Relaxed structures from a DFT study of an O vacancy near the interface of Al2O3 on GaN(0001)

They can include metastable forms and reference structures, such as a clean host or a free molecule. Learned potentials proposed many of the starting structures, and made any amorphous part.

A periodic cell (Al104Ga150H8N150O157, charge -2), relaxed in HSE06:
569
Lattice="11.037 11.47 0 -11.92 11.47 0 -0.3313 -0.3754 23.6772" pbc="T T T"
N -3.626 5.5 0.045
N 0.779 10.105 0.047
N 0.381 21.606 0.05
N 2.509 4.015 0.069
N -0.535 4.795 0.134
N 8.283 13.933 0.122
N -3.236 13.997 0.13
N 2.043 15.495 0.09
N 0.326 1.702 0.205
N 4.778 6.259 0.174
N 6.962 8.54 0.209
N -4.522 8.559 0.159
N -7.574 9.371 0.196
N 3.899 9.367 0.194
N -5.385 11.644 0.245
N -0.149 13.203 0.221
N -1.062 16.339 0.18
N 4.305 17.737 0.177
N 1.683 7.077 0.268
N -1.444 7.846 0.301
N -2.344 10.919 0.295
N 9.155 10.905 0.293
N 6.084 11.636 0.255
N 1.258 18.545 0.281
N -1.754 19.428 0.32
Ga -4.702 15.398 0.624
Ga 2.545 10.623 0.745
Ga -6.78 12.95 0.659
Ga 4.706 12.946 0.675
Ga -9.764 13.681 0.694
Ga 1.687 13.679 0.709
Ga 6.896 15.21 0.674
Ga -7.589 15.957 0.724
Ga -1.014 3.014 0.775
Ga 1.228 5.255 0.797
Ga -1.909 6.013 0.805
Ga -4.927 6.755 0.775
Ga 3.532 7.55 0.808
Ga 0.343 8.366 0.837
Ga -5.811 9.838 0.833
Ga 5.678 9.787 0.842
Ga -8.927 10.649 0.751
Ga -0.53 11.368 0.802
Ga -1.513 14.553 0.802
Ga 3.841 15.944 0.752
Ga 0.722 16.743 0.82
Ga -4.957 18.019 0.809
Ga 3.044 19.048 0.832
Ga -0.958 22.814 0.804
Ga -2.801 9.107 0.889
Ga 8.693 9.062 0.891
Ga 7.85 12.193 0.854
Ga -3.64 12.263 0.86
Ga -2.468 17.691 0.924
Ga -0.039 19.884 0.867
N 2.114 2.211 2.674
N -0.98 2.982 2.728
N 4.31 4.486 2.707
N 1.227 5.269 2.744
N -4.945 6.793 2.737
N -8.922 10.64 2.72
N 2.542 10.624 2.714
N -0.525 11.382 2.748
N -6.73 12.923 2.663
N 4.742 12.916 2.67
N 1.671 13.677 2.683
N -4.508 15.206 2.732
N 6.951 15.206 2.678
N 3.869 15.965 2.718
N -1.868 6.022 2.757
N 3.446 7.562 2.757
N 0.354 8.336 2.774
N -2.755 9.099 2.813
N 8.744 9.102 2.833
N -5.825 9.863 2.771
N 5.651 9.854 2.786
N 10.96 11.387 2.753
N -3.628 12.174 2.79
N 7.846 12.17 2.786
N -1.415 14.459 2.754
N 0.806 16.74 2.764
N -5.362 18.241 2.793
N 3.009 19.041 2.771
N -0.048 19.828 2.809
N -2.227 17.512 2.909
Ga 2.561 3.986 3.35
Ga 4.794 6.27 3.331
Ga -8.477 12.426 3.341
Ga 2.99 12.407 3.342
Ga -6.261 14.703 3.331
Ga 5.198 14.686 3.331
Ga 0.358 1.708 3.356
Ga -0.533 4.758 3.383
Ga -3.638 5.503 3.361
Ga 1.687 7.049 3.384
Ga -1.418 7.811 3.389
Ga -4.52 8.576 3.408
Ga 6.973 8.551 3.395
Ga -7.604 9.368 3.378
Ga 3.876 9.351 3.369
Ga 0.797 10.118 3.4
Ga -2.301 10.896 3.398
Ga 9.183 10.888 3.4
Ga -5.409 11.672 3.366
Ga 6.067 11.651 3.366
Ga -0.093 13.179 3.363
Ga -3.196 13.973 3.389
Ga 8.283 13.959 3.369
Ga 2.112 15.451 3.365
Ga -0.948 16.227 3.435
Ga -4.034 16.975 3.395
Ga 4.326 17.747 3.362
Ga 1.242 18.521 3.412
Ga -1.829 19.305 3.435
Ga 0.37 21.606 3.418
N 0.352 1.701 5.32
N -2.737 2.477 5.329
N 2.543 3.988 5.319
N -0.534 4.754 5.341
N -3.627 5.519 5.316
N 4.762 6.29 5.314
N 1.667 7.045 5.34
N -1.414 7.809 5.343
N -7.605 9.36 5.333
N 3.868 9.357 5.329
N 0.786 10.106 5.348
N -5.397 11.654 5.323
N 6.08 11.657 5.323
N -8.49 12.413 5.308
N 2.986 12.406 5.307
N -0.087 13.159 5.328
N -6.274 14.696 5.309
N 5.206 14.695 5.297
N 2.109 15.452 5.33
N 4.325 17.76 5.32
N -4.508 8.589 5.354
N 6.977 8.594 5.359
N -2.29 10.88 5.352
N 9.191 10.893 5.356
N -3.167 13.935 5.358
N -0.951 16.207 5.396
N -4.054 16.986 5.364
N 1.235 18.513 5.365
N -1.839 19.301 5.391
N 0.354 21.59 5.364
Ga 4.321 4.505 5.92
Ga 6.538 6.796 5.942
Ga 3.441 7.563 5.943
Ga 5.641 9.867 5.95
Ga -6.727 12.925 5.948
Ga 4.748 12.917 5.947
Ga 3.88 15.969 5.929
Ga -0.084 -0.076 5.993
Ga 2.109 2.208 5.968
Ga -0.967 2.968 5.973
Ga -4.07 3.74 5.951
Ga 1.23 5.263 5.979
Ga -1.864 6.026 5.963
Ga -4.943 6.797 5.953
Ga -8.037 7.57 5.958
Ga 0.35 8.321 5.982
Ga -2.729 9.094 5.974
Ga 8.749 9.102 5.983
Ga -5.838 9.875 5.96
Ga -8.924 10.638 5.977
Ga 2.549 10.627 5.971
Ga -0.525 11.386 5.993
Ga -3.627 12.152 5.967
Ga 7.85 12.156 5.959
Ga 1.667 13.67 5.976
Ga -1.401 14.427 5.999
Ga -4.506 15.209 5.956
Ga 0.8 16.73 6.009
Ga -2.29 17.5 5.971
Ga -0.081 19.802 6.003
N 2.099 2.203 7.934
N -0.959 2.956 7.938
N -4.063 3.742 7.904
N 4.314 4.513 7.872
N -1.87 6.021 7.916
N -4.934 6.813 7.901
N 6.543 6.818 7.899
N -8.043 7.573 7.91
N 3.427 7.575 7.9
N 0.349 8.312 7.941
N -2.711 9.089 7.928
N -5.842 9.882 7.911
N 5.634 9.884 7.904
N -8.939 10.629 7.928
N 2.533 10.63 7.924
N -3.625 12.134 7.925
N 7.855 12.145 7.915
N -6.741 12.919 7.899
N 4.735 12.922 7.897
N 1.659 13.668 7.942
N -4.503 15.207 7.915
N 3.877 15.98 7.877
N -2.302 17.494 7.932
N -3.152 20.568 7.938
N 1.218 5.261 7.957
N -11.99 11.378 7.952
N -0.513 11.372 7.954
N -1.393 14.416 7.963
N 0.788 16.73 7.982
N -0.082 19.787 7.958
Ga -2.739 2.456 8.537
Ga 2.574 3.982 8.534
Ga -6.705 6.297 8.492
Ga 4.773 6.302 8.481
Ga -4.498 8.617 8.516
Ga 6.979 8.619 8.511
Ga -7.61 9.364 8.539
Ga 3.867 9.365 8.53
Ga 6.075 11.672 8.546
Ga -3.18 13.921 8.539
Ga -6.285 14.706 8.498
Ga 5.196 14.703 8.505
Ga 2.136 15.444 8.549
Ga -4.073 17.002 8.548
Ga 0.349 1.673 8.62
Ga -0.571 4.75 8.573
Ga -3.632 5.528 8.558
Ga 1.681 7.056 8.568
Ga -1.41 7.787 8.581
Ga -10.684 10.088 8.614
Ga 0.794 10.081 8.611
Ga -2.281 10.878 8.58
Ga 9.197 10.885 8.576
Ga -5.407 11.673 8.558
Ga -8.494 12.403 8.575
Ga 2.984 12.4 8.583
Ga -0.086 13.135 8.636
Ga -1.01 16.219 8.582
Ga 1.244 18.528 8.582
Ga -1.849 19.262 8.583
N -6.692 6.314 10.418
N 4.784 6.323 10.408
N 6.99 8.674 10.446
N -6.293 14.723 10.427
N 5.192 14.723 10.433
N -2.736 2.461 10.475
N 2.602 3.978 10.498
N -3.661 5.532 10.522
N -1.408 7.751 10.537
N -4.49 8.667 10.45
N -7.623 9.372 10.48
N 3.855 9.381 10.472
N -2.259 10.883 10.53
N 9.222 10.892 10.525
N -5.436 11.719 10.51
N 6.054 11.721 10.493
N -8.523 12.392 10.529
N 2.96 12.395 10.541
N -3.176 13.923 10.476
N 2.163 15.442 10.51
N -4.106 17.007 10.517
N -1.846 19.227 10.54
N 0.341 1.639 10.616
N -0.602 4.746 10.551
N 1.701 7.027 10.557
N -10.675 10.02 10.578
N 0.805 10.014 10.578
N -0.091 13.099 10.635
N -1.041 16.214 10.56
N 1.262 18.499 10.566
Ga 1.225 5.215 11
Ga -4.528 15.19 11.032
Ga 0.786 16.686 11.002
Ga -1.003 2.932 11.14
Ga -4.086 3.718 11.053
Ga 4.379 4.56 11.061
Ga -4.963 6.87 11.068
Ga 6.514 6.877 11.064
Ga -7.985 7.584 11.084
Ga 3.495 7.593 11.07
Ga -2.704 9.106 11.091
Ga 8.777 9.114 11.083
Ga -5.849 9.921 11.066
Ga 5.633 9.929 11.056
Ga -1.442 14.397 11.139
Ga 3.937 16.022 11.074
Ga 2.121 2.212 11.177
Ga 0.34 8.232 11.248
Ga -8.939 10.61 11.2
Ga 2.541 10.611 11.208
Ga -3.638 12.144 11.166
Ga 7.844 12.147 11.165
Ga -6.781 12.993 11.16
Ga 4.715 12.984 11.158
Ga 1.685 13.681 11.21
Ga -1.941 6.021 11.274
Ga -11.986 11.274 11.292
Ga -0.507 11.263 11.3
Ga -2.386 17.495 11.264
Ga -0.1 19.707 11.251
H -3.6 12.105 12.706
H 7.884 12.12 12.705
O 1.087 5.017 12.831
O -4.889 7.378 12.834
O 6.585 7.41 12.826
O -4.615 14.823 12.848
O 0.671 16.502 12.833
O -7.59 7.493 12.885
O 3.896 7.539 12.87
O -2.405 8.951 12.919
O -6.158 9.984 12.88
O 5.326 10.033 12.869
O -7.168 13.422 12.93
O 4.381 13.36 12.941
O 6.87 14.834 12.876
O 4.313 16.221 12.928
O -7.144 16.26 12.911
O -2.838 20.448 12.913
O 1.829 2.434 13.011
O -1.082 3.004 13.082
O -2.438 6.13 13.139
O -0.248 10.686 13.097
O -8.926 10.818 13.081
O 2.547 10.83 13.095
O 1.403 13.936 13.05
O -1.524 14.464 13.073
O -2.889 17.623 13.123
O -0.687 22.189 13.092
O 0.218 7.834 13.152
O -0.207 19.323 13.16
Al -3.335 7.666 13.668
Al -6.323 14.772 13.727
Al -3.774 19.161 13.652
Al 0.525 3.57 13.781
Al -6.182 8.372 13.805
Al 5.3 8.424 13.801
Al 5.153 14.748 13.75
Al 0.063 15.066 13.784
Al -2.756 2.907 13.886
Al 4.055 6.103 13.887
Al 0.841 6.369 13.932
Al -7.332 10.873 13.949
Al 4.161 10.944 13.939
Al -3.209 14.357 13.866
Al 3.589 17.53 13.916
Al 0.402 17.847 13.935
Al -0.913 9.184 14.072
Al -1.348 20.68 14.067
Al -10.35 11.136 14.304
Al 1.128 11.089 14.319
Al -9.049 13.831 14.464
Al 2.375 13.853 14.55
O 2.449 6.2 14.719
O -3.255 12.791 14.744
O -0.273 5.242 14.846
O -4.52 8.619 14.848
O 6.975 8.644 14.836
O 8.213 12.808 14.756
O -0.727 16.688 14.802
O 1.992 17.662 14.761
Al -2.131 5.74 14.925
Al -2.584 17.216 14.9
O 5.083 6.896 15.048
O -7.233 9.401 14.976
O 4.266 9.461 14.969
O -6.385 11.928 14.993
O 5.101 11.957 15.031
O -7.794 15.023 14.966
O 3.67 15.028 15.009
O -6.39 6.85 15.053
O -1.861 7.627 15.105
O -2.967 15.503 15.129
O -2.266 19.112 15.081
O 0.431 0.78 15.197
O -2.521 4.033 15.173
O 0.686 9.568 15.233
O -2.045 10.239 15.205
O 9.452 10.271 15.211
O -8.861 12.182 15.182
O -0.007 12.223 15.179
O 2.618 12.198 15.217
O -5.253 14.42 15.182
O 6.207 14.451 15.233
O 0.27 21.094 15.223
O 1.395 3.122 15.317
Al -1.765 11.958 15.357
Al 9.715 11.997 15.377
O 0.893 14.601 15.362
Al -4.895 12.63 15.574
Al 6.591 12.65 15.607
O -4.406 17.419 15.647
O -3.951 5.952 15.685
Al -3.526 9.641 15.93
Al 7.976 9.649 15.928
Al -4.989 7.326 16.128
Al 6.509 7.344 16.115
Al -4.477 15.683 16.241
Al -4.026 4.23 16.29
Al 2.465 6.525 16.458
O -4.229 11.093 16.545
Al -7.418 12.302 16.488
Al 4.07 12.313 16.517
Al 1.972 17.952 16.513
Al 0.645 2.026 16.633
Al -0.119 5.16 16.649
O 7.264 11.095 16.555
Al 0.181 13.422 16.644
Al -0.595 16.507 16.605
Al -7.423 9.146 16.666
Al 4.095 9.188 16.659
Al -7.642 15.404 16.687
Al 3.899 15.416 16.738
O -1.144 1.536 16.809
O 0.753 6.668 16.79
O -8.912 8.211 16.838
O 2.638 8.229 16.82
O -1.583 12.891 16.829
Al 0.943 8.946 16.875
O -2.186 17.294 16.882
O 0.297 17.942 16.875
Al 0.529 20.587 16.885
O -1.732 5.844 16.961
Al -1.905 7.62 17.041
O 7.982 8.276 17.049
Al -2.286 19.088 17.004
O -3.544 8.287 17.083
O -5.778 12.902 17.184
O 5.722 12.906 17.223
O 5.342 8.079 17.339
O -8.139 13.81 17.265
O 3.371 13.827 17.301
O -6.051 15.951 17.281
O 3.17 5.197 17.357
O -6.173 8.038 17.352
O -0.762 8.906 17.444
O -7.503 10.745 17.445
O 5.471 15.981 17.381
O 2.779 16.669 17.413
O -1.158 20.395 17.416
O 0.091 3.642 17.487
O 3.99 10.766 17.48
O -0.467 15.007 17.504
O -3.399 15.269 17.69
O -2.974 3.838 17.767
Al -1.961 2.455 18.032
Al -2.349 13.921 18.002
Al -4.781 11.837 18.068
Al 6.701 11.804 18.085
O 1.077 12.842 18.111
O -10.434 12.893 18.136
O 1.509 9.801 18.456
O -9.933 9.867 18.46
Al -2.85 16.837 18.579
Al -2.429 5.364 18.706
O 8.049 12.645 18.746
O -3.425 12.654 18.731
O -2.225 18.679 18.921
O -1.819 7.209 19.006
Al -8.651 13.787 18.97
Al 2.814 13.779 18.981
Al -6.429 7.682 19.074
Al 5.069 7.69 19.06
Al -1.214 9.337 19.124
Al -6.108 16.092 19.087
Al -1.661 20.79 19.107
O -5.585 10.797 19.24
Al 1.085 11.416 19.188
Al -10.4 11.456 19.203
Al 5.427 16.109 19.215
O 2.126 3.698 19.346
O 4.619 6.012 19.324
O 5.909 10.788 19.277
O -0.648 11.043 19.316
O -1.089 22.511 19.282
Al 0.308 3.493 19.367
O -0.782 4.975 19.434
Al 2.911 5.331 19.387
O 1.634 6.645 19.439
O -7.757 8.815 19.413
O 3.729 8.816 19.42
O -2.811 10.128 19.377
O 8.666 10.125 19.361
Al 4.094 10.648 19.387
Al -7.407 10.652 19.354
Al -0.178 14.972 19.416
O 1.651 15.144 19.367
O -1.247 16.449 19.392
Al 2.468 16.784 19.387
O 4.188 17.484 19.421
O 1.224 18.112 19.445
O -0.931 2.224 19.477
O -1.373 13.676 19.497
O -4.44 16.673 19.47
O -8.544 12.058 19.569
O 2.935 12.059 19.603
O -7.142 14.731 19.622
Al 1.472 19.919 19.648
O -3.959 5.198 19.711
Al 1.925 8.447 19.661
Al -2.08 11.992 19.7
Al 9.408 11.976 19.691
O 4.325 14.754 19.682
Al -0.234 6.676 19.836
Al -0.666 18.141 19.808
O -5.007 8.112 19.947
O 6.497 8.084 19.909
Al -4.383 9.701 19.881
Al 7.109 9.662 19.908
O -0.346 19.968 20.038
O 0.08 8.502 20.097
O -10.361 11.191 21.121
O 1.125 11.174 21.13
O 0.527 3.659 21.298
O 3.083 5.141 21.287
O -7.53 10.621 21.316
O 3.955 10.618 21.332
O -5.216 13.528 21.295
O 6.273 13.596 21.35
O 0.029 15.147 21.333
Al -4.321 16.631 21.268
O 2.589 16.603 21.308
O -2.633 12.122 21.423
O 8.858 12.102 21.414
O 2.027 8.649 21.473
O -9.468 8.657 21.467
O -8.575 13.747 21.483
Al -6.696 14.398 21.542
O -6.092 16.218 21.454
O 5.345 16.254 21.532
O -1.087 17.803 21.549
O -2.526 3.859 21.591
O -0.735 6.32 21.563
O -4.253 9.763 21.647
O 2.915 13.759 21.551
Al 4.765 14.422 21.568
O -3.02 15.356 21.555
Al -3.891 5.13 21.661
O -3.481 6.925 21.732
O -6.673 7.648 21.747
O 4.829 7.635 21.725
O 7.237 9.738 21.662
Al -8.785 11.93 21.677
Al 2.697 11.921 21.685
O -1.87 20.754 21.734
O -1.474 9.276 21.759
Al 0.465 9.593 21.782
N -3.91 18.252 21.84
Al 0.009 21.075 21.786
Al 2.233 3.662 21.857
Al -0.883 4.521 21.934
Al -4.868 8.076 21.9
Al -3.635 13.638 21.931
Al 7.884 13.605 21.915
Al 1.742 15.127 21.876
Al 4.528 5.886 22.025
Al 6.67 8.001 21.969
Al -7.845 9.011 22.017
Al 3.669 8.984 22.017
Al -1.384 16.052 21.986
Al 4.016 17.371 21.994
Al -1.876 7.539 22.155
Al -2.735 10.499 22.155
Al 8.762 10.459 22.153
Al -2.306 18.961 22.184
H -0.03 1.3 22.864
H 1.363 6.729 22.928
H -5.676 11.242 22.904
H 5.795 11.207 22.914
H -0.514 12.815 22.879
H 0.893 18.201 22.941
N -8.85 11.982 23.644
N -6.76 14.274 23.575
N 2.627 11.99 23.66
N 4.793 14.34 23.655
